Relaxed surfaces of CdAs2Cl2 (R-3m)

Miller indices refer to the conventional cell with roughly a = 3.7 Å, c = 32.2 Å. A slab's termination, or an adsorbate's site, needn't be the most stable one. Unless it was free, the lattice is the bulk crystal's, which may come from another functional.

A (0001) slab (2 As, 1 Cd and 2 Cl atoms), relaxed in r2SCAN+rVV10 with the first atom held:
5
Lattice="3.6843 0 0 -1.8421 3.1907 0 0 0 21.9497" pbc="T T F"
Cl 0 2.127 11.722
As 0 0 7.162
As 1.842 1.064 8.502
Cd 0 0 13.241
Cl 1.842 1.064 14.759

A (0 1 -1 11) slab (12 As, 6 Cd and 12 Cl atoms), relaxed in r2SCAN+rVV10:
30
Lattice="3.6843 0 0 1.8421 15.8959 0 0 0 25.9758" pbc="T T F"
Cl 1.842 1.584 7.148
Cl 3.684 13.972 7.062
As 1.842 6.062 7.322
Cd 1.842 15.843 7.554
As 3.684 7.536 8.006
Cl 1.842 11.339 9.237
As 3.684 3.903 9.64
Cd 3.684 13.165 9.562
As 1.842 5.621 9.783
Cl 1.842 15.003 10.016
Cl 3.684 8.864 11.55
As 1.842 1.864 11.795
Cd 1.842 10.688 11.828
As 3.684 3.536 12.077
Cl 3.684 12.52 12.145
Cl 1.842 6.447 13.831
As 1.842 15.431 13.898
Cd 3.684 8.279 14.148
As 1.842 1.207 14.181
Cl 1.842 10.103 14.426
Cl 3.684 3.964 15.959
As 3.684 13.346 16.193
As 1.842 15.064 16.336
Cd 1.842 5.802 16.414
Cl 3.684 7.628 16.738
As 1.842 11.431 17.97
Cd 3.684 3.124 18.421
As 3.684 12.905 18.654
Cl 1.842 1.487 18.828
Cl 1.842 4.995 18.914

A (1 0 -1 16) slab (14 As, 7 Cd and 14 Cl atoms), relaxed in r2SCAN+rVV10 with the first 15 atoms held:
35
Lattice="3.6843 0 0 0 20.1342 0 0 0 28.3163" pbc="T T F"
Cl 1.842 14.654 12.306
As 0 0.72 12.451
As 0 3.234 12.455
Cd 1.842 12.044 12.453
Cl 1.842 9.435 12.599
Cl 0 17.35 14.012
As 1.842 3.417 14.156
As 1.842 5.931 14.16
Cd 0 14.741 14.158
Cl 0 12.131 14.305
Cl 1.842 20.047 15.717
As 0 6.113 15.862
As 0 8.628 15.866
Cd 1.842 17.438 15.864
Cl 1.842 14.828 16.01
As 1.842 16.192 7.539
Cl 0 5.256 7.793
Cl 1.842 8.836 8.908
As 0 15.656 9.078
As 0 18.147 9.109
Cd 1.842 6.202 9.18
Cl 0 11.817 10.584
Cd 0 9.168 10.75
As 1.842 0.645 10.759
As 1.842 18.31 10.819
Cl 0 6.551 11.054
Cl 0 2.8 17.251
Cd 0 0.186 17.568
As 1.842 8.685 17.577
As 1.842 11.175 17.703
Cl 0 17.677 17.729
Cd 1.842 3.162 19.123
As 0 10.596 19.223
Cl 1.842 0.53 19.406
Cl 0 4.12 20.501

A (1 0 -1 16) slab (14 As, 7 Cd and 14 Cl atoms), relaxed in r2SCAN+rVV10 with the first 15 atoms held:
35
Lattice="3.6843 0 0 0 20.1342 0 0 0 28.3163" pbc="T T F"
Cl 1.842 14.654 12.306
As 0 0.72 12.451
As 0 3.234 12.455
Cd 1.842 12.044 12.453
Cl 1.842 9.435 12.599
Cl 0 17.35 14.012
As 1.842 3.417 14.156
As 1.842 5.931 14.16
Cd 0 14.741 14.158
Cl 0 12.131 14.305
Cl 1.842 20.047 15.717
As 0 6.113 15.862
As 0 8.628 15.866
Cd 1.842 17.438 15.864
Cl 1.842 14.828 16.01
As 1.842 16.192 7.49
Cl 0 5.258 7.789
Cl 1.842 8.837 8.908
As 0 15.654 9.027
As 0 18.15 9.134
Cd 1.842 6.203 9.176
Cl 0 11.815 10.584
Cd 0 9.168 10.749
As 1.842 0.628 10.758
As 1.842 18.296 10.857
Cl 0 6.551 11.051
Cl 0 2.801 17.262
Cd 0 0.186 17.568
As 1.842 8.641 17.589
Cl 0 17.676 17.728
As 1.842 11.132 17.818
Cd 1.842 3.154 19.137
As 0 10.538 19.333
Cl 1.842 0.521 19.408
Cl 0 4.103 20.521

A (01-18) slab (24 As, 12 Cd and 24 Cl atoms), relaxed in r2SCAN+rVV10:
60
Lattice="3.6843 0 0 0 27.4376 0 0 0 29.6125" pbc="T T F"
Cl 0 6.738 7.058
Cl 0 10.274 7.165
Cd 1.842 8.621 7.51
As 0 0.766 8.554
As 0 14.63 8.614
As 1.842 13.141 8.946
As 1.842 26.703 8.865
Cl 1.842 21.492 9.146
Cl 1.842 4.153 9.438
Cl 1.842 17.976 9.513
Cd 0 6.003 9.583
Cd 0 19.9 9.701
Cl 1.842 7.852 9.976
As 0 24.432 11.146
As 0 10.852 11.193
As 1.842 26.114 11.283
As 1.842 12.529 11.359
Cl 0 1.931 12.108
Cd 1.842 3.778 12.088
Cd 1.842 17.619 12.122
Cl 0 5.624 12.215
Cl 0 15.774 12.161
Cl 0 19.498 12.27
As 1.842 8.833 13.576
As 1.842 22.54 13.575
As 0 24.233 13.616
As 0 10.532 13.655
Cd 0 1.783 14.782
Cl 1.842 3.63 14.756
Cd 0 15.627 14.831
Cl 1.842 17.473 14.791
Cl 1.842 27.375 14.822
Cl 1.842 13.781 14.856
As 0 6.879 15.958
As 1.842 8.577 16.037
As 0 20.614 15.997
As 1.842 22.308 16.037
Cl 0 25.35 17.342
Cl 0 11.786 17.397
Cl 0 1.637 17.451
Cd 1.842 13.632 17.524
Cl 0 15.48 17.505
Cd 1.842 27.229 17.49
As 1.842 4.881 18.253
As 1.842 18.734 18.329
As 0 6.558 18.419
As 0 20.416 18.467
Cl 1.842 9.558 19.637
Cd 0 24.948 19.911
Cd 0 11.407 20.029
Cl 1.842 26.872 20.1
Cl 1.842 13.258 20.174
Cl 1.842 23.356 20.467
As 1.842 4.269 20.666
As 1.842 18.145 20.748
As 0 2.781 20.999
As 0 16.644 21.059
Cd 1.842 8.79 22.103
Cl 0 7.136 22.448
Cl 0 10.672 22.554
